Relaxed surfaces of ZrHf2Si2 (P4/mbm)

Miller indices refer to the conventional cell with roughly a = 7.0 Å, c = 3.7 Å. A slab's termination, or an adsorbate's site, needn't be the most stable one. Unless it was free, the lattice is the bulk crystal's, which may come from another functional.

A (211) slab (40 Hf, 40 Si and 20 Zr atoms), relaxed in r2SCAN:
100
Lattice="10.1613 0 0 -4.8959 14.9925 0 0 0 26.9432" pbc="T T F"
Zr 0.173 0.063 7.693
Si 7.141 6.867 8.305
Si -0.402 14.377 8.287
Si 3.195 3.153 8.378
Si 5.816 10.644 8.352
Hf -0.331 6.473 8.485
Hf 2.286 13.96 8.48
Zr 7.709 4.207 8.676
Zr 0.203 11.693 8.69
Hf -2.717 12.899 8.748
Si 8.272 1.462 8.828
Hf 4.829 5.397 8.763
Hf 0.424 2.948 8.923
Si 2.057 5.166 8.948
Si 0.697 8.982 8.855
Hf 3.039 10.435 8.889
Si 4.665 12.71 8.869
Hf 5.494 1.884 9.189
Hf -2.047 9.381 9.196
Zr 2.551 0.848 9.717
Zr 5.308 8.379 9.828
Hf 2.352 7.349 10.55
Hf 4.974 14.832 10.648
Si 7.121 0.284 10.795
Si 5.908 4.014 10.802
Si -0.408 7.795 10.793
Si -1.638 11.509 10.805
Hf 7.455 6.328 11.04
Hf -0.087 13.829 11.032
Zr 0.211 5.054 11.104
Hf 5.736 11.27 11.137
Zr 2.818 12.535 11.084
Hf 3.132 3.745 11.16
Si 0.819 2.312 11.436
Si 4.676 6.086 11.354
Si 3.449 9.812 11.398
Si -2.85 13.582 11.369
Hf 8.207 2.734 11.471
Hf 0.667 10.238 11.467
Zr 5.281 1.732 12.319
Zr -2.265 9.227 12.303
Hf 2.366 0.698 13.067
Hf 4.984 8.196 13.054
Si 2.216 8.597 13.12
Si 9.754 1.105 13.159
Si 8.501 4.87 13.17
Si 0.963 12.37 13.167
Hf -0.097 7.169 13.413
Hf 2.539 14.659 13.425
Hf 5.732 4.626 13.53
Zr 2.817 5.897 13.472
Hf -1.8 12.128 13.518
Zr 5.45 13.394 13.472
Si 3.418 3.198 13.823
Si 7.295 6.925 13.773
Si 6.042 10.69 13.784
Si -0.224 14.418 13.776
Hf 0.651 3.599 13.889
Hf 3.269 11.097 13.876
Zr 7.9 2.568 14.64
Zr 0.354 10.063 14.624
Hf 4.967 1.557 15.476
Si 2.186 1.983 15.545
Hf -2.572 9.061 15.472
Si 4.815 9.483 15.507
Si 0.959 5.708 15.589
Si 3.589 13.205 15.574
Hf -0.101 0.525 15.807
Zr 5.424 6.741 15.84
Hf 2.502 8.05 15.783
Hf 8.341 5.467 15.903
Hf 0.826 12.958 15.911
Zr -2.079 14.253 15.859
Si 7.273 0.286 16.139
Si -0.273 7.78 16.141
Si -1.486 11.511 16.148
Si 6.043 3.999 16.15
Hf 5.926 11.955 16.295
Hf 3.283 4.446 16.393
Zr 0.327 3.416 17.115
Zr 3.084 10.947 17.226
Hf 7.682 2.414 17.747
Hf 0.141 9.911 17.754
Si 3.578 6.629 17.995
Hf 5.21 8.846 18.02
Hf 2.596 1.36 18.054
Si 4.938 2.813 18.089
Si -2.637 10.333 18.115
Si -3.927 14.077 18.074
Hf 0.806 6.398 18.18
Hf 3.456 13.888 18.195
Zr 5.431 0.102 18.253
Zr -2.074 7.588 18.268
Hf 5.966 5.322 18.458
Hf -1.547 12.828 18.463
Si -0.181 1.15 18.591
Si -1.506 4.927 18.638
Si 2.44 8.642 18.565
Si 1.141 12.41 18.656
Zr 5.462 11.732 19.25

A (211) slab (20 Hf, 20 Si and 10 Zr atoms), relaxed in r2SCAN with the first 17 atoms held:
50
Lattice="7.9451 0 0 -3.367 9.5872 0 0 0 26.1638" pbc="T T F"
Hf -0.482 4.918 11.032
Hf 3.377 1.68 11.133
Zr -0.236 8.092 11.083
Si 0.68 2.394 11.376
Si 2.127 9.558 11.399
Hf 2.649 6.809 11.498
Zr 4.578 4.398 12.277
Hf 6.508 1.987 13.057
Si 0.531 6.403 13.179
Si 3.662 8.825 13.155
Hf -2.166 7.117 13.421
Zr 1.447 0.704 13.472
Hf 1.693 3.879 13.522
Si 3.811 2.17 13.788
Si -1.003 4.593 13.764
Hf 0.965 9.008 13.887
Zr 2.895 6.597 14.666
Zr 7.826 0.134 7.691
Si -0.907 4.438 8.287
Si 3.909 1.973 8.36
Hf -1.393 7.116 8.47
Hf 1.252 2.755 8.745
Zr 1.421 5.878 8.674
Si 3.827 7.312 8.827
Si 2.345 0.196 8.869
Hf 1.648 8.994 8.895
Hf 4.359 4.561 9.179
Zr 6.305 2.115 9.706
Hf -3.117 9.362 10.649
Si 2.219 4.23 10.792
Si 5.326 6.624 10.787
Si 5.343 1.404 15.534
Hf 4.831 4.165 15.462
Si -1.125 8.603 15.582
Zr -0.227 2.901 15.848
Hf 4.109 9.303 15.794
Hf 0.018 6.062 15.905
Si 5.27 6.763 16.141
Si 2.166 4.379 16.153
Hf 2.652 1.627 16.386
Zr 1.243 8.765 17.114
Hf 3.124 6.456 17.755
Si 0.486 1.204 17.995
Hf 5.786 1.993 18.052
Si 3.652 3.729 18.075
Hf -1.729 8.251 18.177
Zr 6.041 5.101 18.254
Hf 0.949 3.869 18.461
Si 0.42 6.538 18.644
Si 3.548 9.045 18.571

A (201) slab (20 Hf, 20 Si and 10 Zr atoms), relaxed in r2SCAN:
50
Lattice="7.0533 0 0 0 10.1613 0 0 0 26.3986" pbc="T T F"
Si 4.427 3.211 7.477
Si 6.153 8.292 7.477
Hf 4.829 0.418 7.913
Hf 5.751 5.498 7.913
Zr 7.022 2.626 8.101
Zr 3.558 7.707 8.101
Si 2.651 2.015 8.611
Hf 2.332 4.774 8.597
Si 0.876 7.096 8.611
Hf 1.195 9.855 8.597
Si 6.211 0.834 10.078
Si 4.369 5.914 10.078
Hf 4.736 3.113 10.285
Hf 5.844 8.193 10.285
Zr 3.523 0.18 10.648
Zr 0.004 5.261 10.648
Hf 1.254 2.369 11.03
Hf 2.273 7.449 11.03
Si 2.657 4.681 11.297
Si 0.87 9.762 11.297
Si 6.191 3.419 12.578
Si 4.389 8.5 12.578
Hf 5.831 0.649 12.825
Hf 4.748 5.729 12.825
Zr 3.527 2.817 13.199
Zr 0 7.898 13.199
Hf 1.222 4.986 13.573
Hf 2.305 10.067 13.573
Si 0.862 2.215 13.821
Si 2.665 7.296 13.821
Si 4.396 0.954 15.101
Si 6.184 6.034 15.101
Hf 5.8 3.266 15.369
Hf 4.78 8.347 15.369
Zr 7.05 0.374 15.751
Zr 3.53 5.455 15.751
Hf 2.318 2.522 16.113
Hf 1.209 7.603 16.113
Si 0.842 4.801 16.321
Si 2.684 9.882 16.321
Hf 4.721 0.86 17.802
Si 4.402 3.619 17.788
Hf 5.859 5.941 17.802
Si 6.177 8.7 17.788
Zr 0.031 3.009 18.298
Zr 3.496 8.09 18.298
Hf 1.303 0.136 18.485
Hf 2.224 5.217 18.485
Si 2.626 2.424 18.922
Si 0.9 7.504 18.922

A (100) slab (16 Hf, 16 Si and 8 Zr atoms), relaxed in r2SCAN:
40
Lattice="3.6573 0 0 0 14.1066 0 0 0 29.1066" pbc="T T F"
Zr 0 0.015 7.614
Si 0 4.287 8.42
Si 0 11.47 8.356
Hf 1.829 2.327 8.762
Hf 1.829 9.555 8.866
Hf 1.829 5.793 9.727
Hf 1.829 12.9 9.814
Si 0 7.953 10.082
Si 0 0.863 10.162
Zr 0 3.511 11.071
Zr 0 10.589 11.053
Si 0 6.193 11.828
Si 0 13.249 11.92
Hf 1.829 8.277 12.209
Hf 1.829 1.233 12.254
Hf 1.829 4.759 13.302
Hf 1.829 11.821 13.355
Si 0 2.652 13.707
Si 0 9.716 13.679
Zr 0 7.059 14.512
Zr 0 14.101 14.595
Si 0 4.401 15.4
Si 0 11.444 15.427
Hf 1.829 2.294 15.804
Hf 1.829 9.339 15.751
Hf 1.829 5.821 16.853
Hf 1.829 12.883 16.898
Si 0 7.911 17.186
Si 0 0.86 17.279
Zr 0 3.542 18.036
Zr 0 10.571 18.054
Si 0 6.19 18.944
Si 0 13.207 19.025
Hf 1.829 8.26 19.293
Hf 1.829 1.26 19.38
Hf 1.829 11.605 20.241
Hf 1.829 4.727 20.344
Si 0 2.767 20.686
Si 0 9.69 20.75
Zr 0 7.038 21.492

A (110) slab (12 Hf, 12 Si and 6 Zr atoms), relaxed in r2SCAN with the first 12 atoms held:
30
Lattice="3.6573 0 0 0 9.9749 0 0 0 29.4516" pbc="T T F"
Si 0 7.481 11.977
Hf 1.829 2.494 12.487
Zr 0 0 13.248
Zr 0 4.987 13.248
Hf 1.829 7.481 14.009
Si 0 2.494 14.52
Hf 1.829 0.761 15.742
Hf 1.829 4.226 15.742
Si 0 6.259 15.742
Si 0 8.703 15.742
Si 0 2.494 16.964
Hf 1.829 7.481 17.475
Hf 1.829 7.481 7.68
Zr 0 5.006 8.255
Zr 0 9.956 8.255
Hf 1.829 2.494 9.116
Si 0 7.481 9.554
Si 0 1.255 10.735
Si 0 3.732 10.735
Hf 1.829 5.747 10.734
Hf 1.829 9.216 10.734
Zr 0 0.007 18.211
Zr 0 4.98 18.211
Hf 1.829 2.494 19.045
Si 0 7.481 19.469
Si 0 1.275 20.71
Si 0 3.712 20.71
Hf 1.829 5.74 20.755
Hf 1.829 9.222 20.755
Si 0 7.481 21.82

A (310) slab (20 Hf, 20 Si and 10 Zr atoms), relaxed in r2SCAN:
50
Lattice="3.6573 0 0 0 22.3045 0 0 0 25.0593" pbc="T T F"
Si 0 19.968 7.593
Hf 1.829 13.082 7.77
Hf 1.829 9.254 7.937
Si 0 7.263 8.031
Zr 0 15.594 8.017
Si 0 1.632 8.099
Zr 0 4.444 8.127
Hf 1.829 21.831 8.385
Hf 1.829 18.25 8.547
Si 0 11.162 8.607
Si 0 13.393 9.73
Hf 1.829 2.671 9.937
Hf 1.829 6.346 9.853
Si 0 0.57 10.267
Zr 0 8.939 10.315
Si 0 17.245 10.292
Zr 0 20.066 10.35
Hf 1.829 15.181 10.619
Hf 1.829 11.519 10.715
Si 0 4.473 10.853
Si 0 6.675 11.951
Hf 1.829 21.975 12.102
Hf 1.829 18.256 12.179
Zr 0 2.23 12.53
Zr 0 13.383 12.53
Si 0 16.163 12.499
Si 0 10.603 12.56
Hf 1.829 8.51 12.88
Hf 1.829 4.791 12.957
Si 0 20.09 13.108
Si 0 22.292 14.207
Hf 1.829 15.246 14.344
Hf 1.829 11.584 14.441
Zr 0 6.699 14.71
Zr 0 17.826 14.745
Si 0 3.891 14.792
Si 0 9.52 14.767
Hf 1.829 1.79 15.123
Hf 1.829 20.419 15.207
Si 0 13.372 15.33
Hf 1.829 8.515 16.512
Si 0 15.604 16.453
Hf 1.829 4.935 16.674
Zr 0 0.017 16.932
Si 0 2.829 16.96
Zr 0 11.171 17.042
Si 0 19.503 17.029
Hf 1.829 17.511 17.123
Hf 1.829 13.683 17.289
Si 0 6.798 17.466

A (210) slab (32 Hf, 32 Si and 16 Zr atoms), relaxed in r2SCAN:
80
Lattice="3.6573 0 0 0 31.5433 0 0 0 27.7506" pbc="T T F"
Zr 0 3.176 7.614
Hf 1.829 0.658 7.699
Hf 1.829 5.628 7.851
Hf 1.829 28.409 8.324
Hf 1.829 12.636 8.363
Si 0 14.553 8.726
Si 0 26.456 8.67
Si 0 30.399 8.731
Si 0 10.672 8.765
Zr 0 7.832 9.114
Zr 0 23.663 9.16
Si 0 16.889 9.497
Si 0 20.873 9.511
Si 0 1.219 9.586
Si 0 5.101 9.647
Hf 1.829 18.836 10.079
Hf 1.829 3.101 10.223
Hf 1.829 25.778 10.594
Hf 1.829 10 10.693
Hf 1.829 15.205 10.719
Zr 0 28.417 10.723
Zr 0 12.596 10.818
Hf 1.829 31.039 10.787
Hf 1.829 22.148 11.197
Hf 1.829 6.377 11.305
Si 0 20.108 11.803
Si 0 24.064 11.849
Si 0 8.286 11.917
Si 0 4.352 11.963
Zr 0 17.342 12.274
Zr 0 1.576 12.354
Si 0 26.393 12.637
Si 0 10.595 12.73
Si 0 14.583 12.7
Si 0 30.363 12.725
Hf 1.829 28.324 13.317
Hf 1.829 12.539 13.371
Hf 1.829 19.5 13.758
Zr 0 22.064 13.821
Hf 1.829 3.723 13.878
Zr 0 6.325 13.929
Hf 1.829 24.666 13.872
Hf 1.829 8.889 13.992
Hf 1.829 0.065 14.433
Hf 1.829 15.85 14.38
Si 0 17.794 15.021
Si 0 29.569 15.025
Si 0 1.996 15.114
Si 0 13.806 15.05
Zr 0 26.813 15.396
Zr 0 11.047 15.476
Si 0 20.103 15.834
Si 0 24.037 15.788
Si 0 4.325 15.902
Si 0 8.281 15.948
Hf 1.829 22.012 16.446
Hf 1.829 6.241 16.554
Zr 0 15.793 16.932
Hf 1.829 13.184 17.032
Hf 1.829 28.893 16.963
Zr 0 31.515 17.028
Hf 1.829 18.389 17.058
Hf 1.829 2.611 17.157
Hf 1.829 25.288 17.527
Hf 1.829 9.553 17.671
Si 0 23.288 18.104
Si 0 7.516 18.24
Si 0 27.17 18.164
Si 0 11.5 18.253
Zr 0 4.726 18.591
Zr 0 20.557 18.637
Si 0 13.836 19.025
Si 0 17.717 18.985
Si 0 29.533 19.019
Si 0 1.933 19.081
Hf 1.829 15.753 19.388
Hf 1.829 31.523 19.426
Hf 1.829 22.761 19.9
Zr 0 25.213 20.136
Hf 1.829 27.731 20.052

A (111) slab (32 Hf, 32 Si and 16 Zr atoms), relaxed in r2SCAN:
80
Lattice="7.9451 0 0 -3.367 15.5294 0 0 0 26.7972" pbc="T T F"
Si 3.707 1.693 7.541
Si -1.089 15.428 7.542
Hf 1.15 2.286 8.123
Si 6.989 4.024 8.17
Hf -0.553 10.038 8.16
Si 5.292 11.704 8.179
Zr 6.186 1.401 8.919
Zr 4.572 9.141 8.94
Zr -0.25 13.032 8.894
Hf 4.316 3.84 9.013
Zr 1.378 5.288 8.967
Hf -3.048 14.358 9.005
Hf -1.419 6.585 9.084
Hf 2.683 11.617 9.077
Si 3.786 6.534 9.567
Si 2.17 14.288 9.595
Hf 3.383 0.484 10.071
Hf 1.654 8.27 10.077
Si 0.646 1.092 10.467
Si 2.194 3.022 10.481
Si -1.042 8.863 10.485
Si 0.518 10.792 10.464
Hf -0.513 3.621 10.931
Hf -2.187 11.372 10.909
Si 5.304 5.313 11.173
Si 3.65 13.095 11.169
Hf 6.484 0.19 11.914
Zr 4.566 2.717 11.935
Hf 2.628 5.276 11.912
Zr -0.245 6.604 11.929
Hf 4.787 7.941 11.9
Zr 2.888 10.481 11.928
Hf 0.968 13.047 11.905
Zr -1.917 14.372 11.935
Si 3.801 0.142 12.7
Si 2.112 7.905 12.694
Hf 1.676 1.843 12.967
Hf 0.01 9.614 12.965
Si 6.93 2.438 13.407
Si 0.528 4.351 13.408
Si 5.261 10.202 13.39
Si -1.141 12.115 13.39
Hf 5.78 4.938 13.832
Hf 4.113 12.71 13.83
Si 3.677 6.648 14.103
Si 1.989 14.411 14.098
Zr 7.706 0.181 14.862
Hf 4.821 1.505 14.892
Zr 2.902 4.072 14.87
Hf 1.002 6.611 14.898
Zr 6.035 7.948 14.868
Hf 3.161 9.277 14.886
Zr 1.223 11.836 14.862
Hf -0.695 14.363 14.884
Si 2.139 1.458 15.628
Si 0.486 9.24 15.624
Hf 0.031 3.181 15.889
Hf -1.643 10.932 15.866
Si 5.272 3.761 16.333
Si -1.114 5.69 16.313
Si 3.595 11.531 16.316
Si -2.802 13.461 16.33
Hf 4.135 6.283 16.72
Hf 2.406 14.069 16.726
Si 3.619 0.264 17.202
Si 2.003 8.019 17.23
Hf 3.106 2.936 17.72
Hf -0.737 7.968 17.713
Hf 0.892 0.194 17.792
Zr 4.411 9.264 17.83
Hf 1.473 10.712 17.784
Zr 6.04 1.521 17.903
Zr 1.217 5.412 17.857
Zr -0.396 13.152 17.878
Si 0.497 2.849 18.618
Hf 6.342 4.515 18.637
Si -1.2 10.529 18.628
Hf 4.639 12.267 18.674
Si 2.082 12.86 19.256
Si 3.512 14.654 19.255

A (221) slab (20 Hf, 20 Si and 10 Zr atoms), relaxed in r2SCAN with the first 19 atoms held:
50
Lattice="9.9749 0 0 4.9874 8.8531 0 0 0 24.6935" pbc="T T F"
Zr 4.987 0.212 10.611
Zr 9.975 0.212 10.611
Si 3.716 4.639 10.611
Si 11.247 4.639 10.611
Hf 2.494 2.152 11.012
Si 7.481 3.95 11.621
Hf 5.748 6.149 11.641
Hf 9.214 6.149 11.641
Si 7.481 8.349 11.662
Hf 7.481 1.294 12.27
Zr 4.987 3.234 12.671
Zr 9.975 3.234 12.671
Si 11.247 7.66 12.671
Si 13.691 7.66 12.671
Hf 12.469 5.173 13.073
Hf 0.761 0.318 13.702
Hf 4.226 0.318 13.702
Si 2.494 2.517 13.722
Si 7.481 6.972 13.681
Si 12.469 6.731 7.421
Si 7.481 2.189 7.637
Hf 5.848 0.084 7.722
Hf 9.115 0.084 7.722
Hf 2.494 4.115 8.287
Si 1.296 1.586 8.509
Si 3.691 1.586 8.509
Zr 4.974 6.059 8.534
Zr 9.988 6.059 8.534
Hf 7.481 7.985 9.082
Si 7.481 5.305 9.487
Si 7.481 0.922 9.643
Hf 5.723 3.093 9.567
Hf 9.239 3.093 9.567
Hf 12.469 7.127 10.205
Hf 7.481 4.302 14.302
Si 6.238 1.827 14.704
Si 8.724 1.827 14.704
Zr 4.966 6.329 14.877
Zr 9.997 6.329 14.877
Hf 12.469 8.221 15.063
Hf 4.284 3.344 15.732
Hf 10.678 3.344 15.732
Si 12.469 5.496 15.853
Si 2.494 1.216 15.977
Hf 7.481 7.34 16.24
Zr 5.091 0.297 16.689
Zr 9.871 0.297 16.689
Si 6.292 4.887 16.803
Si 8.67 4.887 16.803
Hf 7.481 2.421 16.99

A (301) slab (24 Hf, 24 Si and 12 Zr atoms), relaxed in r2SCAN with the first 23 atoms held:
60
Lattice="7.0533 0 0 0 13.0434 0 0 0 26.8244" pbc="T T F"
Hf 1.225 6.447 11.414
Hf 5.828 2.045 11.497
Zr 3.527 4.246 11.455
Si 4.391 12.773 11.717
Si 0.864 3.779 12.182
Hf 2.301 1.463 12.402
Zr 0 12.306 12.444
Hf 4.752 10.105 12.486
Si 6.189 7.789 12.706
Si 2.663 11.838 13.171
Zr 3.527 7.322 13.433
Hf 1.225 9.523 13.391
Hf 5.828 5.121 13.475
Si 4.391 2.806 13.695
Si 0.864 6.855 14.16
Zr 0 2.339 14.422
Hf 2.301 4.54 14.38
Hf 4.752 0.138 14.464
Si 6.189 10.866 14.684
Si 2.663 1.871 15.149
Zr 3.527 10.399 15.411
Hf 1.225 12.599 15.369
Hf 5.828 8.198 15.453
Zr 3.483 11.123 7.669
Si 4.432 6.596 7.754
Hf 5.732 8.938 7.773
Si 0.835 10.57 8.124
Zr 7.015 6.15 8.474
Hf 2.354 8.357 8.541
Si 6.156 1.643 8.721
Hf 4.815 3.952 8.709
Si 2.643 5.652 9.095
Zr 3.563 1.099 9.408
Hf 1.192 3.371 9.514
Hf 5.859 11.967 9.527
Si 4.353 9.731 9.804
Si 0.861 0.735 10.157
Hf 2.282 11.429 10.412
Hf 4.736 7.038 10.521
Zr 7.048 9.207 10.49
Si 6.206 4.76 10.752
Si 2.648 8.758 11.218
Si 4.4 5.887 15.654
Si 0.853 9.889 16.112
Zr 0.006 5.421 16.334
Hf 2.318 7.606 16.341
Hf 4.778 3.232 16.466
Si 6.172 0.877 16.722
Si 2.676 4.922 17.092
Hf 1.136 2.651 17.288
Hf 5.856 11.272 17.348
Zr 3.497 0.429 17.433
Si 4.414 8.973 17.749
Si 0.91 13.003 18.148
Hf 2.267 10.695 18.15
Hf 4.764 6.266 18.313
Zr 0.045 8.513 18.397
Si 6.286 4.075 18.67
Hf 1.207 5.825 19.04
Si 2.646 8.038 19.135
